Relaxed point defects in Fe5CoZr2Hf (P-3m1)

Each is one defect in a periodic cell, named by the atoms that it adds and removes. Nearby atoms may have rearranged, and its site needn't be the most stable one. Unless it was free, the lattice is the bulk crystal's, which may come from another functional.

One Hf vacancy (Co8Fe40Hf7Zr16, net moment 84.1 μB), relaxed in r2SCAN:
71
Lattice="-10 0 0 5 -8.6603 0 15 -8.6603 12.1899" pbc="T T T"
Fe 5 -8.666 0.012
Fe -2.495 -4.327 0.012
Fe 2.495 -4.327 0.012
Zr 0 -5.773 0.522
Zr -7.5 -1.443 0.522
Zr -2.5 -1.443 0.522
Zr -5 -5.774 0.818
Fe -3.72 -7.961 2.05
Fe 3.72 -7.961 2.05
Fe -2.466 -5.789 2.05
Fe 2.466 -5.789 2.05
Fe -6.254 -3.571 2.05
Fe -3.746 -3.571 2.05
Fe 0 -10.091 2.055
Fe 5 -10.101 2.066
Fe -1.239 -7.945 2.055
Fe 1.239 -7.945 2.055
Fe -1.252 -3.61 2.066
Fe 1.252 -3.61 2.066
Hf 2.536 -10.124 3.601
Hf 7.464 -10.124 3.601
Hf 0 -5.732 3.601
Co 0 -11.509 4.072
Co 5 -11.547 4.078
Co -2.467 -7.236 4.072
Co 2.467 -7.236 4.072
Zr 5 -8.356 4.471
Zr -2.764 -4.482 4.471
Zr 2.764 -4.482 4.471
Zr 0 -8.66 4.576
Fe 10 -12.984 6.148
Fe 3.751 -10.826 6.069
Fe 6.249 -10.826 6.069
Fe 8.751 -10.824 6.099
Fe 11.249 -10.824 6.099
Fe 2.498 -8.66 6.099
Fe 7.502 -8.66 6.099
Fe 1.25 -6.497 6.099
Fe 3.745 -6.498 6.148
Fe 6.255 -6.498 6.148
Fe 8.75 -6.497 6.099
Fe 0 -4.328 6.069
Zr 7.501 -12.991 7.584
Zr 12.499 -12.991 7.584
Zr 5 -8.659 7.584
Zr 10 -8.66 7.637
Co 2.504 -10.106 8.117
Co 7.496 -10.106 8.117
Co 0 -5.769 8.117
Co 10 -14.434 8.153
Hf 10 -11.552 8.641
Hf 5 -11.547 8.603
Hf 2.504 -7.214 8.641
Hf 7.496 -7.214 8.641
Fe 6.251 -13.712 10.135
Fe 13.749 -13.712 10.135
Fe 7.5 -11.549 10.135
Fe 12.5 -11.549 10.135
Fe 3.751 -9.381 10.135
Fe 6.249 -9.381 10.135
Fe 8.748 -9.383 10.141
Fe 11.253 -9.383 10.141
Fe 10 -7.214 10.141
Fe 10 -15.872 10.164
Fe 8.754 -13.714 10.164
Fe 11.246 -13.714 10.164
Zr 12.468 -15.859 11.7
Zr 17.532 -15.859 11.7
Zr 10 -11.584 11.7
Zr 15 -11.547 11.669
Fe 10 -8.66 12.186

One Zr vacancy (Co8Fe40Hf8Zr15, net moment 84.3 μB), relaxed in r2SCAN:
71
Lattice="-10 0 0 5 -8.6603 0 15 -8.6603 12.1899" pbc="T T T"
Fe -2.503 -4.328 0.006
Fe 2.503 -4.328 0.006
Fe -5 -0.004 0.006
Zr 0 -5.774 0.506
Zr -5 -5.781 0.568
Zr -7.506 -1.44 0.568
Zr -2.494 -1.44 0.568
Fe 3.75 -7.939 2.032
Fe 6.25 -7.939 2.032
Fe 0 -1.443 2.032
Fe 0 -10.107 2.082
Fe -1.25 -7.937 2.057
Fe 1.25 -7.937 2.057
Fe -2.499 -5.775 2.057
Fe 2.499 -5.775 2.057
Fe -3.753 -3.607 2.082
Fe -1.248 -3.609 2.057
Fe 1.248 -3.609 2.057
Fe 3.753 -3.607 2.082
Hf 0 -5.774 3.564
Hf 2.761 -9.953 3.682
Hf 7.239 -9.953 3.682
Hf 5 -6.074 3.682
Co 10 -11.547 4.078
Co -2.48 -7.205 4.076
Co 2.48 -7.205 4.076
Co 0 -2.91 4.076
Zr 0 -8.699 4.544
Zr -2.534 -4.311 4.544
Zr 2.534 -4.311 4.544
Fe 3.751 -10.85 6.105
Fe 6.249 -10.85 6.105
Fe 1.254 -10.823 6.092
Fe 8.746 -10.823 6.092
Fe 2.479 -8.647 6.105
Fe 7.521 -8.647 6.105
Fe -1.24 -6.489 6.093
Fe 1.24 -6.489 6.093
Fe 3.728 -6.484 6.105
Fe 6.272 -6.484 6.105
Fe 0 -4.342 6.093
Fe 5 -4.334 6.092
Zr 5 -8.66 7.308
Zr 7.5 -12.99 7.626
Zr 12.5 -12.99 7.626
Zr 10 -8.661 7.626
Co 7.51 -10.109 8.112
Co 12.491 -10.109 8.112
Co 0 -5.774 8.12
Co 5 -5.763 8.112
Hf 5 -11.498 8.595
Hf 10 -11.547 8.637
Hf 2.543 -7.242 8.595
Hf 7.457 -7.242 8.595
Fe 6.251 -13.711 10.129
Fe 8.752 -13.713 10.14
Fe 11.248 -13.713 10.14
Fe 13.749 -13.711 10.129
Fe 7.5 -11.545 10.14
Fe 12.5 -11.545 10.14
Fe 3.753 -9.38 10.1
Fe 6.247 -9.38 10.1
Fe 8.748 -9.383 10.14
Fe 11.252 -9.383 10.14
Fe 5 -7.22 10.1
Fe 10 -7.218 10.129
Zr 12.492 -15.882 11.659
Zr 17.508 -15.882 11.659
Zr 10 -11.547 11.7
Zr 15 -11.538 11.659
Fe 5 -8.66 12.164

One Fe vacancy (Co8Fe39Hf8Zr16, net moment 81.6 μB), relaxed in r2SCAN:
71
Lattice="-10 0 0 5 -8.6603 0 15 -8.6603 12.1899" pbc="T T T"
Fe 2.5 -4.334 0.005
Fe -9.997 0 0
Fe -5.003 0 0
Zr -5.001 -5.773 0.521
Zr 0.001 -5.773 0.521
Zr -7.5 -1.444 0.511
Zr -2.5 -1.444 0.518
Fe -2.5 -5.769 2.038
Fe 0.001 -10.107 2.056
Fe 4.999 -10.107 2.056
Fe -1.255 -7.935 2.058
Fe 1.249 -7.941 2.061
Fe 3.751 -7.941 2.061
Fe 6.255 -7.935 2.058
Fe 2.5 -5.774 2.064
Fe -3.75 -3.611 2.062
Fe -1.25 -3.611 2.062
Fe 1.248 -3.605 2.063
Fe 3.752 -3.605 2.063
Hf 7.5 -10.099 3.541
Hf 2.5 -10.118 3.574
Hf 0.006 -5.776 3.574
Hf 4.994 -5.776 3.574
Co 5.004 -11.545 4.086
Co 9.996 -11.545 4.086
Co 2.5 -7.217 4.085
Co 7.5 -7.225 4.079
Zr 0 -8.66 4.559
Zr 5 -8.66 4.559
Zr -2.5 -4.352 4.569
Zr 2.5 -4.306 4.579
Fe 3.759 -10.829 6.093
Fe 6.271 -10.788 6.114
Fe 8.729 -10.788 6.114
Fe 11.241 -10.829 6.093
Fe 2.5 -8.66 6.095
Fe 1.241 -6.492 6.097
Fe 3.759 -6.492 6.097
Fe 6.271 -6.532 6.075
Fe 8.729 -6.532 6.075
Fe 0 -4.33 6.095
Fe 5 -4.33 6.095
Zr 7.5 -12.969 7.621
Zr 12.5 -13.014 7.61
Zr 5 -8.66 7.63
Zr 10 -8.66 7.63
Co 2.5 -10.103 8.105
Co 7.5 -10.096 8.111
Co -0.004 -5.775 8.104
Co 5.004 -5.775 8.104
Hf 4.994 -11.545 8.616
Hf 10.006 -11.545 8.616
Hf 2.5 -7.203 8.616
Hf 7.5 -7.222 8.649
Fe 6.25 -13.71 10.128
Fe 8.75 -13.71 10.128
Fe 11.248 -13.715 10.126
Fe 13.752 -13.715 10.126
Fe 12.5 -11.547 10.126
Fe 3.751 -9.379 10.129
Fe 6.255 -9.386 10.132
Fe 8.745 -9.386 10.132
Fe 11.249 -9.379 10.129
Fe 4.999 -7.214 10.134
Fe 10.001 -7.214 10.134
Fe 7.5 -11.552 10.151
Zr 12.5 -15.877 11.679
Zr 17.5 -15.876 11.672
Zr 10.001 -11.547 11.669
Zr 14.999 -11.547 11.669
Fe 12.5 -12.987 12.185

One Co vacancy (Co7Fe40Hf8Zr16, net moment 81.7 μB), relaxed in r2SCAN:
71
Lattice="-10 0 0 5 -8.6603 0 15 -8.6603 12.1899" pbc="T T T"
Fe -2.494 -4.327 0.01
Fe 2.494 -4.327 0.01
Fe 0 -0.007 0.01
Zr -5 -5.774 0.503
Zr 0 -5.774 0.517
Zr -7.5 -1.443 0.517
Zr -2.5 -1.443 0.517
Fe 0 -10.106 2.041
Fe -1.252 -7.937 2.041
Fe 1.252 -7.937 2.041
Fe 5 -10.102 2.067
Fe 3.752 -7.934 2.057
Fe 6.248 -7.934 2.057
Fe -2.505 -5.774 2.057
Fe 2.505 -5.774 2.057
Fe -3.753 -3.612 2.057
Fe -1.252 -3.609 2.067
Fe 1.252 -3.609 2.067
Fe 3.753 -3.612 2.057
Hf 2.499 -10.103 3.572
Hf 7.501 -10.103 3.572
Hf 0 -5.775 3.572
Hf 5 -5.774 3.593
Co 0 -11.538 4.061
Co 5 -11.547 4.083
Co -2.493 -7.221 4.061
Co 2.493 -7.221 4.061
Zr 0 -8.66 4.556
Zr 5 -8.656 4.584
Zr -2.503 -4.332 4.584
Zr 2.503 -4.332 4.584
Fe 10 -13.004 6.148
Fe 3.743 -10.821 6.103
Fe 6.257 -10.821 6.103
Fe 8.756 -10.833 6.086
Fe 11.244 -10.833 6.086
Fe 2.503 -8.651 6.086
Fe 7.497 -8.651 6.086
Fe 1.26 -6.497 6.086
Fe 3.762 -6.488 6.148
Fe 6.238 -6.488 6.148
Fe 8.74 -6.497 6.086
Fe 0 -4.339 6.103
Zr 7.481 -12.979 7.631
Zr 12.519 -12.979 7.631
Zr 5 -8.683 7.631
Zr 10 -8.66 7.596
Co 2.5 -10.103 8.116
Co 7.5 -10.103 8.116
Co 0 -5.774 8.116
Hf 5 -11.547 8.637
Hf 10 -11.509 8.611
Hf 2.467 -7.236 8.611
Hf 7.533 -7.236 8.611
Fe 6.254 -13.712 10.14
Fe 8.759 -13.717 10.102
Fe 11.241 -13.717 10.102
Fe 13.746 -13.712 10.14
Fe 7.502 -11.551 10.14
Fe 12.498 -11.551 10.14
Fe 3.752 -9.378 10.14
Fe 6.248 -9.378 10.14
Fe 8.745 -9.385 10.123
Fe 11.255 -9.385 10.123
Fe 5 -7.207 10.102
Fe 10 -7.211 10.123
Zr 12.5 -15.877 11.656
Zr 17.5 -15.877 11.656
Zr 10 -11.547 11.656
Zr 15 -11.547 11.679
Fe 10 -8.66 12.177
